Relaxed surfaces of SrMgO2 (P3121)

Miller indices refer to the conventional cell with roughly a = 5.7 Å, c = 6.6 Å. A slab's termination, or an adsorbate's site, needn't be the most stable one. Unless it was free, the lattice is the bulk crystal's, which may come from another functional.

A (10-12) slab (24 Mg, 48 O and 24 Sr atoms), relaxed in r2SCAN with the first 40 atoms held:
96
Lattice="11.3852 0 0 0 11.832 0 0 0 26.3008" pbc="T T F"
Sr 1.857 0.936 11.294
Sr 7.549 0.936 11.294
O 3.614 5.433 11.337
O 9.306 5.433 11.337
O 4.326 0.985 11.672
O 10.018 0.985 11.672
O 0.6 7.549 11.73
O 6.292 7.549 11.73
O 3.446 8.611 11.845
O 9.139 8.611 11.845
O 1.479 3.343 11.904
O 7.172 3.343 11.904
O 0.767 10.727 12.238
O 6.46 10.727 12.238
Sr 4.703 3.392 12.281
Sr 10.396 3.392 12.281
Mg 1.67 9.038 12.46
Mg 7.362 9.038 12.46
Mg 5.2 0.11 13.15
Mg 10.892 0.11 13.15
Sr 1.979 6.026 13.15
Sr 7.672 6.026 13.15
Mg 1.67 3.013 13.841
Mg 7.362 3.013 13.841
Sr 4.703 8.66 14.02
Sr 10.396 8.66 14.02
O 0.767 1.325 14.063
O 6.46 1.325 14.063
O 1.479 8.709 14.397
O 7.172 8.709 14.397
O 3.446 3.441 14.455
O 9.139 3.441 14.455
O 0.6 4.503 14.571
O 6.292 4.503 14.571
O 4.326 11.067 14.629
O 10.018 11.067 14.629
O 3.614 6.619 14.963
O 9.306 6.619 14.963
Sr 1.857 11.116 15.006
Sr 7.549 11.116 15.006
Sr 1.909 2.673 7.974
O 8.16 9.278 7.993
Mg 10.029 8.898 8.08
O 0.399 9.606 8.541
Mg 7.579 11.049 8.459
Mg 1.365 11.226 8.598
O 1.405 4.877 8.838
Sr 10.337 5.019 8.761
Sr 4.805 5.189 8.805
O 0.571 1.114 8.98
O 7.074 5.223 9.044
O 6.071 0.099 9.24
O 10.158 7.319 9.153
O 4.335 7.494 9.216
O 3.074 11.629 9.263
O 9.047 11.745 9.336
O 3.664 2.973 9.461
Sr 7.488 7.481 9.506
Sr 1.727 7.557 9.467
Mg 4.482 1.129 9.673
Mg 10.156 1.395 9.675
O 9.469 3.139 9.715
Sr 4.729 10.098 10.304
Mg 7.998 4.204 10.396
Mg 2.349 4.239 10.452
Sr 10.35 10.307 10.651
Mg 10.202 7.13 11.124
Mg 4.496 7.161 11.135
Mg 4.509 4.922 15.177
Mg 10.189 4.891 15.166
Sr 4.657 1.745 15.65
Mg 8.042 7.813 15.849
Mg 2.305 7.848 15.905
Sr 10.422 1.954 15.996
O 3.776 8.912 16.586
Mg 4.463 10.657 16.626
Mg 10.175 10.923 16.628
Sr 7.42 4.495 16.834
Sr 1.796 4.571 16.795
O 9.357 9.079 16.84
O 3.354 0.307 16.965
O 8.766 0.423 17.038
O 0.378 0.121 17.061
O 10.028 4.558 17.085
O 4.465 4.733 17.148
O 1.381 6.829 17.257
O 6.264 10.937 17.321
Sr 10.498 6.862 17.496
Sr 4.644 7.033 17.54
O 7.097 7.175 17.463
Mg 7.058 0.826 17.703
Mg 1.887 1.003 17.842
O 6.091 2.446 17.76
Mg 4.337 3.154 18.221
O 2.468 2.773 18.307
Sr 7.601 9.379 18.327

A (10-12) slab (12 Mg, 24 O and 12 Sr atoms), relaxed in r2SCAN:
48
Lattice="5.6926 0 0 0 11.832 0 0 0 26.1855" pbc="T T F"
O 4.136 8.33 7.823
Sr 1.964 7.602 7.993
O 0.54 0.274 8.102
Mg 4.843 1.493 8.36
O 4.212 3.218 8.582
Mg 2.692 4.173 9.042
Sr 4.934 10.255 9.019
O 3.059 5.976 9.454
Mg 4.417 7.405 9.507
Sr 1.818 0.859 9.983
O 0.572 7.727 10.033
O 4.224 0.794 10.146
O 1.656 3.386 10.462
O 3.458 8.756 10.636
Sr 4.835 3.209 10.971
Mg 1.613 9.055 11.032
O 0.742 10.744 11.059
Sr 1.868 6.181 11.593
Mg 5.069 0.114 11.747
Mg 1.705 3.075 12.413
O 0.597 1.476 12.53
Sr 4.592 8.709 12.714
O 1.336 8.532 12.907
O 0.61 4.596 13.043
O 3.456 3.348 13.143
O 4.182 11.244 13.278
Sr 1.746 11.067 13.471
O 3.444 6.468 13.655
Mg 4.551 4.869 13.773
Mg 2.223 7.83 14.438
Sr 4.714 1.763 14.592
O 3.588 9.031 15.126
Sr 1.988 4.735 15.215
Mg 4.46 10.72 15.154
O 0.612 11.02 15.55
O 4.502 4.557 15.723
O 1.377 7.15 16.039
O 3.418 0.217 16.152
Sr 4.664 7.084 16.202
Mg 1.571 0.539 16.678
O 0.213 1.967 16.731
Mg 5.538 3.771 17.143
Sr 2.088 9.521 17.167
O 1.366 4.726 17.603
Mg 1.997 6.451 17.826
O 3.386 7.67 18.084
Sr 4.811 0.342 18.192
O 1.29 11.446 18.362

A (10-10) slab (9 Mg, 18 O and 9 Sr atoms), relaxed in r2SCAN:
36
Lattice="5.6926 0 0 0 6.5406 0 0 0 29.3688" pbc="T T F"
O 3.277 4.395 8.19
Sr 1.962 6.192 8.176
Mg 2.533 2.71 8.312
O 3.629 1.174 8.48
O 0.873 2.444 9.203
Mg 5.135 1.154 9.684
Sr 4.895 4.2 9.868
O 0.615 6.149 10.209
O 4.44 1.915 11.35
Sr 1.871 2.22 11.504
Mg 1.638 5.485 11.768
O 3.4 4.698 11.861
O 0.581 4.076 12.641
Mg 4.516 3.305 12.718
Sr 4.694 0.024 12.931
O 1.482 0.393 13.098
O 3.598 2.528 14.213
Mg 2.345 1.09 14.684
Sr 1.982 4.36 14.684
O 3.598 6.193 15.156
O 1.482 1.787 16.271
Sr 4.694 2.157 16.438
O 0.581 4.644 16.728
Mg 4.516 5.415 16.651
O 3.4 4.023 17.507
Mg 1.638 3.236 17.601
Sr 1.871 6.501 17.865
O 4.44 0.265 18.019
O 0.615 2.571 19.159
Sr 4.895 4.521 19.5
Mg 5.135 1.027 19.685
O 0.873 6.277 20.165
O 3.629 1.006 20.889
Mg 2.533 6.011 21.057
Sr 1.962 2.529 21.192
O 3.277 4.326 21.178

A (02-21) slab (30 Mg, 60 O and 30 Sr atoms), relaxed in r2SCAN with the first 38 atoms held:
120
Lattice="11.3852 0 0 -2.8463 13.9793 0 0 0 26.933" pbc="T T F"
O 0.767 3.919 11.333
O 6.46 3.919 11.333
O 0.6 12.634 11.664
O 6.292 12.634 11.664
Mg -1.177 11.939 11.944
Mg 4.516 11.939 11.944
Mg -0.493 2.759 12.313
Mg 5.2 2.759 12.313
Mg 1.67 7.558 12.683
Mg 7.362 7.558 12.683
O 3.446 6.863 12.962
O 9.139 6.863 12.962
O 0.767 1.598 13.293
O 6.46 1.598 13.293
Sr -0.99 8.993 13.4
Sr 4.703 8.993 13.4
O 1.479 9.372 13.437
O 7.172 9.372 13.437
O 4.326 4.005 13.496
O 10.018 4.005 13.496
Sr 1.857 4.383 13.533
Sr 7.549 4.383 13.533
Sr 1.979 13.678 13.467
Sr 7.672 13.678 13.467
O -2.079 11.778 13.64
O 3.614 11.778 13.64
O 0.6 6.513 13.971
O 6.292 6.513 13.971
Mg -1.177 5.819 14.25
Mg 4.516 5.819 14.25
Mg 2.353 10.618 14.62
Mg 8.046 10.618 14.62
Mg 1.67 1.437 14.989
Mg 7.362 1.437 14.989
O 3.446 0.743 15.269
O 9.139 0.743 15.269
O 3.614 9.457 15.6
O 9.306 9.457 15.6
Mg 4.426 5.738 8.382
Mg -1.164 5.886 8.357
O 6.261 5.434 8.522
O 0.662 5.524 8.462
O 7.459 13.743 8.613
Mg 0.973 0.308 8.762
Sr 1.695 7.62 8.849
Sr 7.331 7.594 8.777
O 0.151 13.806 8.846
Sr 9.855 2.34 8.865
Sr 4.775 2.403 8.863
O 9.71 7.637 8.895
Sr 5.449 12.172 8.873
O 0.964 2.171 9.033
O 7.224 2.245 8.965
O 6.338 10.01 9.017
Sr -0.743 11.599 8.983
O 4.051 7.473 9.073
O 0.754 9.881 9.128
O 3.476 4.364 9.306
Mg 1.498 4.036 9.417
O 9.21 4.647 9.376
Mg 7.328 4.144 9.525
Mg 5.017 8.896 9.983
Mg -0.655 8.796 10.051
Mg 1.581 13.583 10.274
O 3.457 12.899 10.48
Mg 7.501 13.738 10.553
O -2.056 13.206 10.674
O 6.402 7.817 11.015
Sr 7.404 1.171 11.092
O 4.485 1.431 11.073
O 0.621 7.724 11.077
O -1.483 10.196 11.098
Sr 2.017 1.368 11.199
O 9.857 1.499 11.247
Sr -0.859 5.722 11.24
Sr 4.855 5.8 11.2
Sr 7.425 10.37 11.236
Sr 1.895 10.496 11.219
O 4.311 10.108 11.28
O 7.118 3.265 15.639
Sr 4.72 2.915 15.733
Sr 10.292 2.978 15.68
Sr 7.718 7.571 15.72
Sr 1.964 7.654 15.716
O 7.013 11.878 15.683
Sr -0.826 12.011 15.734
O 1.397 3.194 15.841
Sr 4.564 12.205 15.833
O 9.224 5.517 15.909
O 3.496 5.691 15.866
O 1.642 11.947 15.857
O 0.787 0.186 16.266
Mg 7.503 13.615 16.381
O 6.312 0.465 16.461
Mg 1.587 13.772 16.655
Mg 2.191 4.64 16.877
Mg 7.863 4.408 16.965
Mg 4.477 9.233 17.406
Mg -1.335 9.345 17.505
O 6.351 8.678 17.574
O 0.635 9.052 17.592
Sr 2.129 1.802 17.941
O 9.217 3.276 17.878
O 3.568 3.594 17.854
O 1.108 5.917 17.854
O -1.876 11.21 17.896
O 6.96 5.742 18.03
O 4.405 11.132 17.961
Sr 8.296 1.144 18.078
Sr 4.563 5.879 18.081
Sr 1.951 10.973 18.071
Sr 7.02 11.02 18.051
O 0.156 13.566 18.087
Sr 10.161 5.671 18.151
Mg -1.869 13.075 18.172
O 7.459 13.584 18.322
O 3.366 7.973 18.401
Mg 1.529 7.646 18.53
O 9.246 7.842 18.469
Mg 7.42 7.494 18.596

A (10-11) slab (18 Mg, 36 O and 18 Sr atoms), relaxed in r2SCAN with the first 28 atoms held:
72
Lattice="8.6709 0 0 -3.7373 10.7543 0 0 0 27.2106" pbc="T T F"
O -0.032 5.203 11.637
O -1.901 10.58 11.637
Mg 6.304 0.423 11.778
Mg 4.436 5.8 11.778
O 7.509 1.975 11.971
O 5.64 7.352 11.971
Mg 2.791 1.492 12.093
Mg 0.923 6.869 12.093
O 5.593 4.322 12.215
O 3.724 9.699 12.215
Mg -1.171 3.852 12.408
Mg -3.04 9.229 12.408
O 4.573 0.777 12.549
O 2.705 6.154 12.549
O 2.19 2.208 13.779
O 0.321 7.585 13.779
Sr -0.023 1.04 14.005
Sr -1.891 6.417 14.005
Sr 5.135 2.702 14.061
Sr 1.541 4.597 14.118
Sr 3.267 8.08 14.061
Sr -0.327 9.974 14.118
O -0.918 4.141 14.344
O -2.787 9.518 14.344
O 6.77 1.54 15.574
O 4.901 6.917 15.574
Mg 2.567 2.138 15.715
Mg 0.698 7.515 15.715
Mg -0.51 4.171 8.019
O 1.138 9.144 7.951
Mg -2.612 9.258 7.974
Mg 2.566 10.282 8.146
O -1.954 7.475 8.16
Mg 0.222 7.525 8.222
O 0.579 5.675 8.265
Mg 5.362 5.999 8.261
O 2.055 0.059 8.445
O 6.322 4.377 8.429
O 4.271 9.536 8.498
Mg 2.204 1.894 8.625
O 0.54 2.756 8.698
O 6.046 0.527 9.793
O 4.117 5.929 9.757
Sr 1.824 4.693 10.019
Sr 0.014 10.16 10.027
Sr 0.005 0.741 10.058
Sr 5.423 2.93 10.146
Sr 3.158 8.161 10.161
O 3.055 2.423 10.281
Sr -1.513 6.449 10.353
O 0.624 7.794 10.423
O 3.879 3.606 15.883
Mg -0.902 3.251 16.047
O 1.947 6.039 16.007
Mg -2.86 8.629 16.014
O 1.874 9.09 15.999
O 3.612 0.564 16.164
Mg 3.81 5.479 16.29
O -1.104 7.888 16.273
Mg 5.537 0.257 16.379
O 0.85 2.521 16.576
O -1.438 4.225 17.659
Sr 8.222 0.73 17.822
O 5.29 9.23 17.798
Sr 5.113 3.049 17.939
Sr 3.015 7.926 17.938
Sr -0.247 9.464 17.912
Sr 1.089 4.992 17.978
Sr -2.234 6.464 17.951
O 4.103 5.562 18.223
O 5.886 0.609 18.268
O 0.68 7.293 18.5

A (01-12) slab (12 Mg, 24 O and 12 Sr atoms), relaxed in r2SCAN:
48
Lattice="5.6926 0 0 0 11.832 0 0 0 26.0785" pbc="T T F"
O 3.093 4.205 8.014
O 0.832 0.446 8.337
Sr 1.898 6.068 8.774
Mg 4.782 0.154 8.867
Sr 1.887 2.48 8.924
Sr 1.93 10.427 9.15
Mg 4.42 4.766 9.238
O 4.209 6.726 9.179
Mg 5.014 8.37 9.215
O 4.379 10.129 9.194
O 0.502 4.376 9.914
O 3.601 0.962 10.121
O 0.996 8.177 10.137
O 3.458 4.632 11.036
Mg 1.661 4.204 11.493
O 1.515 10.752 11.521
Mg 2.358 0.647 11.637
Sr 4.698 2.652 11.723
Sr 4.835 6.461 11.713
Mg 1.74 8.825 11.845
Sr 4.763 10.48 11.753
O 1.46 2.303 11.902
O 3.492 8.486 12.594
O 0.79 5.035 12.989
O 3.636 0.279 13.089
O 0.645 8.659 13.484
O 4.306 3.01 14.177
Mg 4.587 8.321 14.233
Sr 1.917 6.666 14.326
Sr 1.851 2.662 14.356
Mg 5.204 4.667 14.441
Sr 1.989 10.684 14.366
Mg 4.507 1.109 14.586
O 4.362 6.394 14.557
O 0.612 0.681 15.042
O 3.842 8.968 15.941
O 0.755 4.351 15.958
O 3.348 0.938 16.164
Mg 1.573 0.547 16.84
Sr 4.776 6.718 16.929
O 1.533 7.017 16.884
Mg 2.168 8.776 16.864
O 1.363 10.42 16.9
Sr 4.733 2.834 17.155
Mg 1.936 5.16 17.212
Sr 4.744 11.078 17.304
O 3.679 4.868 17.742
O 0.247 1.109 18.064

A (01-11) slab (18 Mg, 36 O and 18 Sr atoms), relaxed in r2SCAN with the first 26 atoms held:
72
Lattice="8.6709 0 0 3.7373 10.7543 0 0 0 27.2106" pbc="T T F"
O 9.77 4.832 11.637
O 11.639 10.209 11.637
Mg 4.46 2.709 11.907
Mg 6.329 8.086 11.907
O 6.367 2.248 12.12
O 8.236 7.625 12.12
Sr 6.825 4.703 12.191
Sr 8.694 10.08 12.191
O 3.322 1.224 12.371
O 5.19 6.601 12.371
Mg 7.524 0.92 12.904
Mg 9.393 6.297 12.904
O 4.208 3.93 13.438
O 6.076 9.307 13.438
Sr 1.748 3.454 13.617
Sr 3.616 8.831 13.617
O 0.584 1.244 13.689
O 2.453 6.621 13.689
Mg 2.367 0.423 13.901
Mg 4.235 5.8 13.901
O 6.32 0.005 14.171
O 8.188 5.382 14.171
Sr 5.18 2.131 14.873
Sr 7.049 7.508 14.873
O 2.968 1.17 15.574
O 4.837 6.547 15.574
O 7.649 8.398 7.847
Mg 0.92 0.892 8.15
O 2.791 0.746 8.155
O 4.514 6.11 8.182
Mg 2.657 6.476 8.199
Sr 5.364 8.422 8.153
Sr 3.021 3.072 8.435
O 10.317 4.961 8.574
O 3.628 10.189 8.555
Mg 7.712 10.073 8.808
Mg 5.622 4.964 9.143
O 9.259 2.264 9.452
Sr 8.508 7.178 9.606
O 10.935 7.609 9.667
Sr 6.793 1.784 9.814
O 7.347 4.835 9.804
O 9.312 10.505 9.821
Mg 9.156 4.159 9.874
Mg 11.04 9.51 9.851
O 4.59 3.652 10.149
O 6.423 9.138 10.283
Sr 1.466 0.317 10.985
Sr 3.204 5.88 11.052
Mg 10.015 9.802 15.846
Mg 8.198 4.499 15.903
Sr 10.711 6.44 16.121
O 3.263 9.361 16.062
Sr 8.963 0.93 16.198
O 1.479 4.005 16.218
O 9.084 8.163 16.278
O 7.488 2.84 16.704
Mg 4.484 8.098 16.817
Mg 2.765 2.62 16.869
O 6.293 8.431 17.202
O 4.559 3.179 17.324
O 5.972 0.231 17.428
O 7.809 5.609 17.517
Mg 6.045 2.075 17.643
Sr 5.257 5.471 17.678
Mg 7.931 7.557 17.817
Sr 7.245 10.45 17.993
O 3.379 7.044 18.077
O 1.626 1.702 18.177
Sr 9.14 3.721 18.462
Sr 10.65 8.993 18.689
O 8.507 8.71 19.228

A (11-22) slab (15 Mg, 30 O and 15 Sr atoms), relaxed in r2SCAN with the first 21 atoms held:
60
Lattice="8.6709 0 0 0 9.8599 0 0 0 25.3268" pbc="T T F"
Mg 4.66 2.892 11.045
O 0.707 3.383 11.125
O 6.442 2.054 11.177
Sr 0.202 8.146 11.186
Sr 5.279 0 11.994
O 2.819 9.352 12.02
O 1.836 6.476 12.108
Mg 0.698 4.93 12.276
O 7.461 5.438 12.287
Mg 6.304 6.968 12.476
Sr 1.846 1.714 12.617
O 4.058 2.875 12.876
Mg 2.791 7.822 13.192
Sr 7.004 3.216 13.333
O 4.573 6.984 13.324
O 7.509 8.313 13.272
Sr 3.41 4.93 14.141
O 0.95 4.422 14.167
O 8.638 1.547 14.255
Mg 7.5 0 14.423
O 5.593 0.508 14.434
Sr 0.116 0.05 8.031
O 2.359 5.244 8.021
O 5.745 6.257 8.001
Mg 4.24 5.235 8.052
O 6.583 9.631 8.057
Mg 1.433 6.845 8.343
Sr 5.727 1.779 8.487
O 8.085 2.54 8.528
Mg 6.443 7.861 8.745
O 8.358 7.237 8.941
Sr 1.903 3.187 9.099
O 2.467 8.241 9.084
Sr 7.136 5.054 9.582
O 4.64 4.3 9.721
O 3.682 1.553 9.918
Mg 2.598 9.829 10.141
O 0.712 0.531 10.298
Mg 8.187 2.028 10.406
Sr 3.776 6.714 10.552
O 5.955 7.784 10.712
Mg 4.443 2.061 14.663
Sr 8.651 6.609 14.671
O 2.069 7.813 14.973
O 2.671 2.067 15.287
Mg 0.938 2.866 15.287
O 5.691 3.4 15.507
Sr 5.12 8.255 15.554
Sr 1.746 0.13 16.3
O 6.679 6.485 16.382
O 7.787 9.307 16.396
Mg 5.462 5.052 16.456
O 3.59 5.482 16.625
Sr 6.966 1.713 16.776
Mg 2.603 7.209 16.802
O 0.295 2.803 17.121
O 3.564 8.82 17.219
Mg 7.912 7.601 17.3
O 0.871 6.666 17.55
Sr 1.698 4.504 17.828
